Relaxed structures from a DFT study of the reaction N2H4* → 2 NH2* on Mo(110) precovered with 12.5 NH per nm²

They can include metastable forms and reference structures, such as a clean host or a free molecule. Learned potentials proposed many of the starting structures, and made any amorphous part.

A slab (H14Mo64N14), relaxed in rev-vdW-DF2 with the first 32 atoms held:
92
Lattice="10.9074 0 0 -3.6358 10.2836 0 0 0 22.5" pbc="T T F"
Mo 0 0 6
Mo 2.727 0 6
Mo 5.454 0 6
Mo 8.181 0 6
Mo -0.909 2.571 6
Mo 1.818 2.571 6
Mo 4.545 2.571 6
Mo 7.272 2.571 6
Mo -1.818 5.142 6
Mo 0.909 5.142 6
Mo 3.636 5.142 6
Mo 6.363 5.142 6
Mo -2.727 7.713 6
Mo 0 7.713 6
Mo 2.727 7.713 6
Mo 5.454 7.713 6
Mo 0.909 1.285 8.226
Mo 3.636 1.285 8.226
Mo 6.363 1.285 8.226
Mo 9.089 1.285 8.226
Mo 0 3.856 8.226
Mo 2.727 3.856 8.226
Mo 5.454 3.856 8.226
Mo 8.181 3.856 8.226
Mo -0.909 6.427 8.226
Mo 1.818 6.427 8.226
Mo 4.545 6.427 8.226
Mo 7.272 6.427 8.226
Mo -1.818 8.998 8.226
Mo 0.909 8.998 8.226
Mo 3.636 8.998 8.226
Mo 6.363 8.998 8.226
Mo 5.426 0.04 10.431
Mo 8.155 0.073 10.438
Mo 4.521 2.584 10.444
Mo 7.245 2.635 10.446
Mo 9.988 2.577 10.444
Mo 6.337 5.211 10.435
Mo 5.43 7.795 10.425
Mo -0.889 10.233 10.442
Mo 0.005 0.017 10.482
Mo 1.822 2.541 10.466
Mo 0.934 5.112 10.537
Mo 9.084 5.135 10.453
Mo 3.589 5.16 10.491
Mo -2.729 7.719 10.482
Mo 0.022 7.666 10.476
Mo 2.679 7.758 10.474
Mo 5.36 4.224 12.649
Mo 4.439 6.828 12.63
Mo 3.693 0.854 12.715
Mo 0.889 1.095 12.699
Mo 8.992 1.402 12.748
Mo 6.228 1.676 12.67
Mo -1.879 8.832 12.709
Mo 6.228 9.099 12.748
Mo 3.482 9.419 12.653
Mo 2.823 3.437 12.771
Mo -0.029 3.685 12.773
Mo 8.094 3.971 12.758
Mo -0.981 6.279 12.76
Mo 7.146 6.525 12.759
Mo 0.938 8.515 12.8
Mo 1.888 5.941 12.966
N 3.796 5.156 13.718
N 2.858 7.716 13.703
N 1.774 10.252 13.739
N 4.54 2.537 13.75
N -0.38 2.046 13.985
N 7.661 2.337 13.995
N -1.331 4.649 14.014
N 6.759 4.908 14.006
N -2.259 7.263 13.99
N 5.838 7.49 14.003
N -3.124 9.806 13.973
N 4.924 10.059 13.99
N 1.432 4.238 14.094
N 0.448 6.927 14.081
H 3.815 5.108 14.748
H 2.837 7.758 14.734
H 5.462 0.012 14.768
H 4.602 2.513 14.78
H -0.398 2.033 15.011
H 7.658 2.374 15.022
H -1.355 4.686 15.04
H 6.739 4.923 15.033
H -2.316 7.314 15.014
H 5.796 7.504 15.029
H -3.206 9.807 14.995
H 4.905 10.094 15.017
H 1.325 4.208 15.116
H 0.276 6.905 15.095
